Relaxed structures from a DFT study of iPrOH adsorbed on a free monolayer of h-BN

They can include metastable forms and reference structures, such as a clean host or a free molecule. Learned potentials proposed many of the starting structures, and made any amorphous part.

A slab (B25C3H8N25O), relaxed in r2SCAN+rVV10 with the first atom held:
62
Lattice="12.5026 0 0 -6.2513 10.8276 0 0 0 21" pbc="T T F"
B 0 1.444 5.028
N 1.25 0.72 5.043
B 2.5 1.441 5.044
B 10.001 1.443 5.036
N 0.001 2.885 4.998
N 2.5 2.885 5.036
N 10.001 2.884 5.022
B -1.251 3.607 5.033
B 1.248 3.606 5.014
B 8.753 3.607 5.046
N -1.251 5.051 5.023
N 1.25 5.05 5.025
B -0.003 5.771 5.032
B 2.499 5.772 5.046
N 3.75 0.719 5.059
N 6.25 0.719 5.064
N 8.751 0.719 5.056
N 11.252 0.72 5.052
B 5 1.441 5.061
B 7.5 1.442 5.058
N 5 2.885 5.061
N 7.501 2.885 5.057
B 3.75 3.607 5.051
B 6.251 3.607 5.062
N 3.75 5.05 5.055
N 6.251 5.05 5.066
N 8.751 5.05 5.054
B -2.5 5.77 5.051
B 5.001 5.772 5.065
B 7.502 5.771 5.066
N -2.501 7.215 5.063
N -0.001 7.216 5.053
N 2.5 7.216 5.06
N 5.001 7.216 5.07
N 7.501 7.216 5.071
B -3.751 7.937 5.069
B -1.251 7.937 5.062
B 1.249 7.937 5.06
B 3.75 7.937 5.067
B 6.251 7.937 5.071
N -3.751 9.381 5.069
N -1.251 9.381 5.067
N 1.25 9.381 5.066
N 3.75 9.382 5.068
N 6.251 9.382 5.069
B -5.001 10.103 5.061
B -2.501 10.103 5.065
B -0.001 10.103 5.065
B 2.499 10.103 5.063
B 5.001 10.104 5.063
H 1.068 2.328 7.655
H 0.738 4.824 7.782
H 10.685 2.464 7.864
O -1.441 3.349 7.897
H 0.076 1.246 8.648
C 0.586 2.214 8.628
C 0.275 4.71 8.765
C -0.389 3.353 8.87
H -0.46 5.505 8.894
H 1.36 2.197 9.398
H 1.047 4.82 9.527
H -0.83 3.244 9.872

A slab (B25C3H8N25O), relaxed in r2SCAN+rVV10 with the first atom held:
62
Lattice="12.5026 0 0 -6.2513 10.8276 0 0 0 21" pbc="T T F"
B 0 1.444 5.028
N 1.255 0.719 5.046
N 3.755 0.719 5.047
N 8.756 0.719 5.039
N 11.256 0.719 5.007
B 2.508 1.443 5.045
B 7.506 1.441 5.049
B 10.006 1.442 5.03
N 0.004 2.885 5.028
N 2.505 2.885 5.047
N 10.007 2.885 5.039
B -1.246 3.606 5.04
B 1.254 3.606 5.044
B 8.757 3.606 5.049
N 1.255 5.05 5.049
N -1.246 5.05 5.047
B -2.496 5.771 5.049
B 0.004 5.771 5.05
B 7.506 5.771 5.05
N -2.496 7.215 5.047
N 2.505 7.216 5.047
N 5.006 7.216 5.04
N 7.506 7.216 5.04
B -3.746 7.936 5.038
B -1.245 7.937 5.049
B 1.255 7.937 5.049
B 3.755 7.937 5.038
B 6.256 7.937 5.028
N -3.746 9.381 5.031
N -1.246 9.381 5.048
N 1.255 9.381 5.047
N 3.755 9.381 5.025
N 6.256 9.381 5.006
B -4.996 10.1 5.017
B -2.495 10.103 5.043
B 0.005 10.103 5.05
B 2.505 10.103 5.037
B 5.005 10.104 5.01
N 6.256 0.719 5.051
B 5.007 1.442 5.052
N 5.006 2.885 5.055
N 7.506 2.885 5.052
B 3.756 3.607 5.053
B 6.256 3.606 5.055
N 3.755 5.05 5.053
N 6.256 5.05 5.053
N 8.756 5.05 5.051
B 2.505 5.772 5.051
B 5.006 5.772 5.05
N 0.004 7.216 5.051
H 0.866 0.635 7.358
H 5.144 10.233 7.641
H -5.126 9.102 7.74
O 0.323 0.82 8.132
C 5.848 10.46 8.458
C 6.786 9.279 8.643
H 6.225 8.367 8.859
H 10.657 0.805 9.542
H -5.03 9.471 9.47
C 5.055 10.772 9.709
H 4.438 9.92 9.996
H 11.985 0.179 10.531

A slab (B25C3H8N25O), relaxed in r2SCAN+rVV10 with the first atom held:
62
Lattice="12.5026 0 0 -6.2513 10.8276 0 0 0 21" pbc="T T F"
B 0 1.444 5.028
N 1.25 0.722 5.033
N 3.75 0.722 5.035
N 6.251 0.721 5.04
N 8.752 0.721 5.042
N 11.252 0.721 5.038
B 2.5 1.446 5.026
B 5 1.444 5.034
B 7.501 1.443 5.039
B 10.002 1.443 5.037
N 0 2.887 5.013
N 2.5 2.887 5.006
N 5.001 2.887 5.024
N 7.501 2.887 5.035
N 10.002 2.887 5.031
B -1.25 3.608 5.016
B 1.251 3.61 4.996
B 3.749 3.611 5.007
B 6.25 3.608 5.025
B 8.751 3.608 5.031
N -1.25 5.052 5.008
N 1.248 5.052 4.965
N 3.752 5.053 4.976
N 6.251 5.052 5.02
N 8.752 5.052 5.03
B -2.501 5.774 5.022
B 0.002 5.773 4.986
B 2.5 5.771 4.998
B 4.999 5.772 5.005
B 7.501 5.774 5.029
N -2.501 7.218 5.026
N 0 7.218 5
N 2.5 7.217 5.012
N 5 7.218 5.031
N 7.501 7.218 5.036
B -3.751 7.94 5.034
B -1.25 7.94 5.019
B 1.251 7.939 5.012
B 3.749 7.939 5.026
B 6.251 7.94 5.037
N -3.751 9.384 5.039
N -1.251 9.384 5.034
N 1.25 9.383 5.032
N 3.75 9.383 5.039
N 6.251 9.384 5.043
B -5.001 10.106 5.039
B -2.501 10.107 5.037
B 0 10.106 5.035
B 2.5 10.105 5.038
B 5.001 10.106 5.04
H 0.164 4.566 7.666
H 0.729 7.023 7.678
O 2.719 5.195 7.882
H 3.393 5.88 7.934
H 1.034 3.452 8.73
C 0.617 4.457 8.654
C 1.183 6.912 8.665
C 1.701 5.496 8.846
H 1.99 7.643 8.757
H -0.163 4.572 9.407
H 0.43 7.15 9.421
H 2.124 5.391 9.856

A slab (B25C3H8N25O), relaxed in r2SCAN+rVV10 with the first atom held:
62
Lattice="12.5026 0 0 -6.2513 10.8276 0 0 0 21" pbc="T T F"
B 0 1.444 5.028
N 1.256 0.719 5.031
N 3.755 0.719 5.001
N 6.256 0.719 5.031
N 8.756 0.719 5.042
N 11.257 0.72 5.031
B 2.508 1.444 5
B 5.007 1.442 5.017
B 7.507 1.441 5.039
B 10.006 1.442 5.04
N 0.004 2.885 5.022
N 2.505 2.885 5.002
N 5.005 2.885 5.024
N 7.506 2.885 5.041
N 10.007 2.885 5.039
B -1.246 3.607 5.036
B 1.254 3.607 5.022
B 3.756 3.608 5.019
B 6.256 3.607 5.037
B 8.757 3.607 5.043
N -1.246 5.05 5.04
N 1.255 5.05 5.035
N 3.755 5.05 5.033
N 6.256 5.05 5.04
N 8.756 5.05 5.043
B -2.496 5.772 5.042
B 0.004 5.772 5.04
B 2.505 5.772 5.038
B 5.006 5.772 5.039
B 7.506 5.772 5.042
N -2.496 7.216 5.037
N 0.004 7.216 5.042
N 2.505 7.216 5.044
N 5.006 7.216 5.041
N 7.506 7.216 5.037
B -3.746 7.936 5.03
B -1.246 7.937 5.037
B 1.255 7.938 5.044
B 3.755 7.938 5.044
B 6.256 7.937 5.037
N -3.746 9.381 5.014
N -1.246 9.382 5.027
N 1.255 9.382 5.043
N 3.756 9.382 5.043
N 6.256 9.381 5.028
B -4.997 10.099 5.021
B -2.496 10.102 5.011
B 0.005 10.103 5.034
B 2.505 10.104 5.044
B 5.005 10.104 5.037
H 1.338 0.831 7.272
H 3.582 2.006 7.655
H -2.893 10.307 7.779
O 1.089 0.96 8.195
C 3.192 2.084 8.675
H 2.646 3.025 8.764
C -3.261 10.403 8.806
C 2.28 0.907 8.983
H -3.941 9.575 9.006
H 4.046 2.11 9.356
H -2.402 10.321 9.475
H 1.922 0.991 10.014
